Relaxed structures from a DFT study of CH3CHCH adsorbed on Al-terminated Al3Ta(110)

They can include metastable forms and reference structures, such as a clean host or a free molecule. Learned potentials proposed many of the starting structures, and made any amorphous part.

A slab (Al66C3H5Ta18), relaxed in rev-vdW-DF2 with the first 48 atoms held:
92
Lattice="10.8783 0 0 -2.7196 12.8247 0 0 0 25" pbc="T T F"
Al 1.36 2.138 6
Al 4.079 2.138 6
Al 6.799 2.138 6
Al 9.518 2.138 6
Al -1.36 6.412 6
Al 1.36 6.412 6
Al 4.079 6.412 6
Al 6.799 6.412 6
Al -1.36 10.687 6
Al 1.36 10.687 6
Al 4.079 10.687 6
Al 6.799 10.687 6
Al 0 0 7.36
Ta 2.72 0 7.36
Al 5.439 0 7.36
Ta 8.159 0 7.36
Ta 0 4.275 7.36
Al 2.72 4.275 7.36
Ta 5.439 4.275 7.36
Al 8.159 4.275 7.36
Al 0 8.55 7.36
Ta 2.72 8.55 7.36
Al 5.439 8.55 7.36
Ta 8.159 8.55 7.36
Al 1.36 2.138 8.72
Al 4.079 2.138 8.72
Al 6.799 2.138 8.72
Al 9.518 2.138 8.72
Al -1.36 6.412 8.72
Al 1.36 6.412 8.72
Al 4.079 6.412 8.72
Al 6.799 6.412 8.72
Al -1.36 10.687 8.72
Al 1.36 10.687 8.72
Al 4.079 10.687 8.72
Al 6.799 10.687 8.72
Ta 0 0 10.079
Al 2.72 0 10.079
Ta 5.439 0 10.079
Al 8.159 0 10.079
Al 0 4.275 10.079
Ta 2.72 4.275 10.079
Al 5.439 4.275 10.079
Ta 8.159 4.275 10.079
Ta 0 8.55 10.079
Al 2.72 8.55 10.079
Ta 5.439 8.55 10.079
Al 8.159 8.55 10.079
Al 1.355 2.138 11.411
Al 4.079 2.138 11.412
Al 6.799 2.134 11.411
Al 9.514 2.136 11.412
Al -1.355 6.409 11.414
Al 4.075 6.415 11.415
Al 6.796 6.411 11.419
Al -1.359 10.688 11.412
Al 1.359 10.685 11.411
Al 4.08 10.685 11.41
Al 6.8 10.689 11.411
Al 1.366 6.41 11.456
Ta 2.723 8.561 12.738
Ta 2.715 0.011 12.799
Ta 8.16 0 12.788
Ta -0.012 4.274 12.775
Ta 5.438 4.277 12.781
Ta 8.163 8.555 12.792
Al 2.711 4.286 12.943
Al 5.44 0 13.003
Al 10.876 0.004 13.001
Al 8.153 4.274 13
Al 0.015 8.531 13.024
Al 5.434 8.543 13.012
Al 6.795 2.144 14.047
Al 9.512 2.144 14.045
Al -1.353 10.688 14.047
Al 1.374 10.677 14.047
Al 4.069 10.676 14.044
Al 6.794 10.686 14.049
Al 4.083 2.147 14.052
Al 1.353 2.152 14.052
Al 4.076 6.415 14.12
Al 6.799 6.397 14.06
Al 9.511 6.393 14.054
Al 1.363 6.403 14.207
C 2.589 6.03 15.789
H 3.407 7.964 16.139
H 2.6 4.997 16.178
C 3.406 6.908 16.455
H 5.287 6.957 17.508
C 4.257 6.587 17.643
H 4.292 5.506 17.838
H 3.86 7.094 18.539

A slab (Al66C3H5Ta18), relaxed in rev-vdW-DF2 with the first 48 atoms held:
92
Lattice="10.8783 0 0 -2.7196 12.8247 0 0 0 25" pbc="T T F"
Al 1.36 2.138 6
Al 4.079 2.138 6
Al 6.799 2.138 6
Al 9.518 2.138 6
Al -1.36 6.412 6
Al 1.36 6.412 6
Al 4.079 6.412 6
Al 6.799 6.412 6
Al -1.36 10.687 6
Al 1.36 10.687 6
Al 4.079 10.687 6
Al 6.799 10.687 6
Al 0 0 7.36
Ta 2.72 0 7.36
Al 5.439 0 7.36
Ta 8.159 0 7.36
Ta 0 4.275 7.36
Al 2.72 4.275 7.36
Ta 5.439 4.275 7.36
Al 8.159 4.275 7.36
Al 0 8.55 7.36
Ta 2.72 8.55 7.36
Al 5.439 8.55 7.36
Ta 8.159 8.55 7.36
Al 1.36 2.138 8.72
Al 4.079 2.138 8.72
Al 6.799 2.138 8.72
Al 9.518 2.138 8.72
Al -1.36 6.412 8.72
Al 1.36 6.412 8.72
Al 4.079 6.412 8.72
Al 6.799 6.412 8.72
Al -1.36 10.687 8.72
Al 1.36 10.687 8.72
Al 4.079 10.687 8.72
Al 6.799 10.687 8.72
Ta 0 0 10.079
Al 2.72 0 10.079
Ta 5.439 0 10.079
Al 8.159 0 10.079
Al 0 4.275 10.079
Ta 2.72 4.275 10.079
Al 5.439 4.275 10.079
Ta 8.159 4.275 10.079
Ta 0 8.55 10.079
Al 2.72 8.55 10.079
Ta 5.439 8.55 10.079
Al 8.159 8.55 10.079
Al 1.354 2.138 11.41
Al 4.079 2.139 11.411
Al 6.799 2.135 11.41
Al 9.514 2.136 11.412
Al -1.355 6.409 11.414
Al 4.076 6.414 11.416
Al 6.795 6.411 11.421
Al -1.359 10.688 11.412
Al 1.358 10.683 11.409
Al 4.081 10.685 11.408
Al 6.8 10.688 11.411
Al 1.366 6.409 11.463
Ta 2.725 8.555 12.748
Ta 2.715 0.012 12.797
Ta 8.16 0.001 12.786
Ta -0.014 4.272 12.773
Ta 5.437 4.278 12.779
Ta 8.162 8.555 12.794
Al 2.71 4.287 12.927
Al 5.439 0.007 12.999
Al 10.876 0.005 13.001
Al 8.151 4.275 12.999
Al 0.017 8.525 13.037
Al 5.433 8.541 13.022
Al 6.794 2.145 14.047
Al 9.511 2.144 14.045
Al -1.353 10.689 14.046
Al 1.372 10.688 14.037
Al 4.07 10.685 14.036
Al 6.793 10.687 14.048
Al 4.081 2.15 14.05
Al 1.353 2.156 14.051
Al 4.069 6.41 14.13
Al 6.796 6.396 14.063
Al 9.507 6.392 14.054
Al 1.354 6.386 14.234
C 2.572 5.879 15.789
H 2.683 4.788 15.915
H 2.599 8.579 16.15
C 3.286 6.609 16.704
C 3.212 8.084 16.915
H 4.212 8.553 16.93
H 3.928 6.072 17.418
H 2.762 8.279 17.905

A slab (Al66C3H5Ta18), relaxed in rev-vdW-DF2 with the first 48 atoms held:
92
Lattice="10.8783 0 0 -2.7196 12.8247 0 0 0 25" pbc="T T F"
Al 1.36 2.138 6
Al 4.079 2.138 6
Al 6.799 2.138 6
Al 9.518 2.138 6
Al -1.36 6.412 6
Al 1.36 6.412 6
Al 4.079 6.412 6
Al 6.799 6.412 6
Al -1.36 10.687 6
Al 1.36 10.687 6
Al 4.079 10.687 6
Al 6.799 10.687 6
Al 0 0 7.36
Ta 2.72 0 7.36
Al 5.439 0 7.36
Ta 8.159 0 7.36
Ta 0 4.275 7.36
Al 2.72 4.275 7.36
Ta 5.439 4.275 7.36
Al 8.159 4.275 7.36
Al 0 8.55 7.36
Ta 2.72 8.55 7.36
Al 5.439 8.55 7.36
Ta 8.159 8.55 7.36
Al 1.36 2.138 8.72
Al 4.079 2.138 8.72
Al 6.799 2.138 8.72
Al 9.518 2.138 8.72
Al -1.36 6.412 8.72
Al 1.36 6.412 8.72
Al 4.079 6.412 8.72
Al 6.799 6.412 8.72
Al -1.36 10.687 8.72
Al 1.36 10.687 8.72
Al 4.079 10.687 8.72
Al 6.799 10.687 8.72
Ta 0 0 10.079
Al 2.72 0 10.079
Ta 5.439 0 10.079
Al 8.159 0 10.079
Al 0 4.275 10.079
Ta 2.72 4.275 10.079
Al 5.439 4.275 10.079
Ta 8.159 4.275 10.079
Ta 0 8.55 10.079
Al 2.72 8.55 10.079
Ta 5.439 8.55 10.079
Al 8.159 8.55 10.079
Al 1.359 2.135 11.412
Al 4.082 2.132 11.412
Al 6.798 2.137 11.41
Al 9.518 2.141 11.412
Al -1.361 6.414 11.409
Al 1.364 6.413 11.413
Al 4.083 6.409 11.411
Al 6.798 6.41 11.413
Al -1.354 10.687 11.415
Al 4.076 10.684 11.415
Al 6.804 10.687 11.416
Al 1.354 10.688 11.454
Ta 2.707 0.009 12.739
Ta 8.158 0.008 12.788
Ta -0.003 4.287 12.797
Ta 5.442 4.272 12.788
Ta 2.733 8.544 12.778
Ta 8.164 8.556 12.782
Al 0.011 8.566 12.939
Al 2.721 4.274 13.007
Al 8.156 4.277 12.998
Al 5.446 8.549 13
Al -2.718 12.823 13.017
Al 2.7 12.789 13.033
Al 1.369 2.129 14.049
Al 4.064 2.12 14.044
Al 6.787 2.133 14.043
Al 9.521 2.141 14.048
Al -1.359 6.416 14.046
Al 4.082 6.417 14.046
Al 6.802 6.418 14.048
Al 1.369 6.425 14.054
Al -1.35 10.692 14.12
Al 4.098 10.672 14.055
Al 6.798 10.68 14.055
Al 1.396 10.649 14.211
C 0.179 10.774 15.823
H -0.63 8.815 16.042
H 0.128 11.789 16.258
C -0.649 9.851 16.411
H 8.296 9.746 17.362
C -1.558 10.097 17.574
H -1.594 11.161 17.845
H -1.209 9.524 18.45

A slab (Al66C3H5Ta18), relaxed in rev-vdW-DF2 with the first 48 atoms held:
92
Lattice="10.8783 0 0 -2.7196 12.8247 0 0 0 25" pbc="T T F"
Al 1.36 2.138 6
Al 4.079 2.138 6
Al 6.799 2.138 6
Al 9.518 2.138 6
Al -1.36 6.412 6
Al 1.36 6.412 6
Al 4.079 6.412 6
Al 6.799 6.412 6
Al -1.36 10.687 6
Al 1.36 10.687 6
Al 4.079 10.687 6
Al 6.799 10.687 6
Al 0 0 7.36
Ta 2.72 0 7.36
Al 5.439 0 7.36
Ta 8.159 0 7.36
Ta 0 4.275 7.36
Al 2.72 4.275 7.36
Ta 5.439 4.275 7.36
Al 8.159 4.275 7.36
Al 0 8.55 7.36
Ta 2.72 8.55 7.36
Al 5.439 8.55 7.36
Ta 8.159 8.55 7.36
Al 1.36 2.138 8.72
Al 4.079 2.138 8.72
Al 6.799 2.138 8.72
Al 9.518 2.138 8.72
Al -1.36 6.412 8.72
Al 1.36 6.412 8.72
Al 4.079 6.412 8.72
Al 6.799 6.412 8.72
Al -1.36 10.687 8.72
Al 1.36 10.687 8.72
Al 4.079 10.687 8.72
Al 6.799 10.687 8.72
Ta 0 0 10.079
Al 2.72 0 10.079
Ta 5.439 0 10.079
Al 8.159 0 10.079
Al 0 4.275 10.079
Ta 2.72 4.275 10.079
Al 5.439 4.275 10.079
Ta 8.159 4.275 10.079
Ta 0 8.55 10.079
Al 2.72 8.55 10.079
Ta 5.439 8.55 10.079
Al 8.159 8.55 10.079
Al 4.082 2.131 11.396
Al 6.81 2.135 11.39
Al 1.358 2.155 11.45
Al -1.359 6.406 11.423
Al 1.357 6.403 11.414
Al 4.08 6.411 11.409
Al 6.803 6.411 11.412
Al -1.362 10.687 11.41
Al 1.357 10.681 11.407
Al 4.074 10.681 11.411
Al 6.799 10.687 11.41
Al 9.529 2.154 11.488
Ta 5.455 4.278 12.778
Ta 2.721 8.546 12.784
Ta 8.159 8.553 12.787
Ta -0.004 12.815 12.769
Ta 5.414 12.821 12.777
Ta 0.024 4.261 12.887
Al 10.864 0.029 12.986
Al 8.169 4.245 13
Al 2.751 4.266 12.951
Al -0.002 8.549 12.992
Al 5.439 8.553 13
Al 2.699 12.801 12.976
Al 4.097 2.13 14.032
Al 6.72 2.1 14.009
Al -1.367 10.684 14.049
Al 1.354 10.682 14.047
Al 4.076 10.692 14.049
Al 1.465 2.037 14.146
Al -1.354 6.425 14.076
Al 1.375 6.429 14.052
Al 4.089 6.41 14.051
Al 6.808 6.416 14.051
Al 6.788 10.693 14.052
Al 9.362 2.036 14.243
C 0.293 3.396 15.024
H 1.048 3.96 15.617
C 9.991 2.942 15.879
H 9.33 3.807 16.106
H 0.043 1.275 16.936
C 10.353 2.196 17.154
H 9.456 1.908 17.726
H 0.108 2.815 17.819

A slab (Al66C3H5Ta18), relaxed in rev-vdW-DF2 with the first 48 atoms held:
92
Lattice="10.8783 0 0 -2.7196 12.8247 0 0 0 25" pbc="T T F"
Al 1.36 2.138 6
Al 4.079 2.138 6
Al 6.799 2.138 6
Al 9.518 2.138 6
Al -1.36 6.412 6
Al 1.36 6.412 6
Al 4.079 6.412 6
Al 6.799 6.412 6
Al -1.36 10.687 6
Al 1.36 10.687 6
Al 4.079 10.687 6
Al 6.799 10.687 6
Al 0 0 7.36
Ta 2.72 0 7.36
Al 5.439 0 7.36
Ta 8.159 0 7.36
Ta 0 4.275 7.36
Al 2.72 4.275 7.36
Ta 5.439 4.275 7.36
Al 8.159 4.275 7.36
Al 0 8.55 7.36
Ta 2.72 8.55 7.36
Al 5.439 8.55 7.36
Ta 8.159 8.55 7.36
Al 1.36 2.138 8.72
Al 4.079 2.138 8.72
Al 6.799 2.138 8.72
Al 9.518 2.138 8.72
Al -1.36 6.412 8.72
Al 1.36 6.412 8.72
Al 4.079 6.412 8.72
Al 6.799 6.412 8.72
Al -1.36 10.687 8.72
Al 1.36 10.687 8.72
Al 4.079 10.687 8.72
Al 6.799 10.687 8.72
Ta 0 0 10.079
Al 2.72 0 10.079
Ta 5.439 0 10.079
Al 8.159 0 10.079
Al 0 4.275 10.079
Ta 2.72 4.275 10.079
Al 5.439 4.275 10.079
Ta 8.159 4.275 10.079
Ta 0 8.55 10.079
Al 2.72 8.55 10.079
Ta 5.439 8.55 10.079
Al 8.159 8.55 10.079
Al 1.361 2.139 11.41
Al 4.077 2.143 11.41
Al 6.8 2.139 11.409
Al 9.52 2.135 11.411
Al 1.364 6.417 11.415
Al 6.795 6.411 11.415
Al 9.515 6.414 11.417
Al -1.36 10.689 11.414
Al 1.357 10.69 11.412
Al 4.076 10.687 11.409
Al 6.798 10.685 11.405
Al 4.085 6.41 11.461
Ta 5.453 4.264 12.729
Ta 2.716 0.003 12.788
Ta 0.001 4.271 12.789
Ta 8.15 8.543 12.79
Ta 2.708 8.556 12.784
Ta 5.443 12.815 12.794
Al 0.003 0.002 12.997
Al 5.436 0.004 13.002
Al 2.743 4.316 13.032
Al 8.157 4.279 13.01
Al 5.428 8.525 12.961
Al -0.008 8.553 13.001
Al 1.372 2.144 14.044
Al 6.789 2.147 14.043
Al 9.517 2.136 14.047
Al 4.095 2.155 14.041
Al -1.363 10.685 14.049
Al 1.357 10.684 14.047
Al 4.068 10.684 14.04
Al 6.797 10.689 14.034
Al 1.343 6.429 14.054
Al 6.785 6.396 14.125
Al 9.515 6.419 14.058
Al 4.052 6.453 14.241
C 5.251 6.147 15.855
H 5.334 5.063 16.037
H 5.268 8.849 16.126
H 6.992 8.821 16.606
C 5.991 6.909 16.721
C 5.995 8.395 16.816
H 6.613 6.397 17.471
H 5.737 8.696 17.846
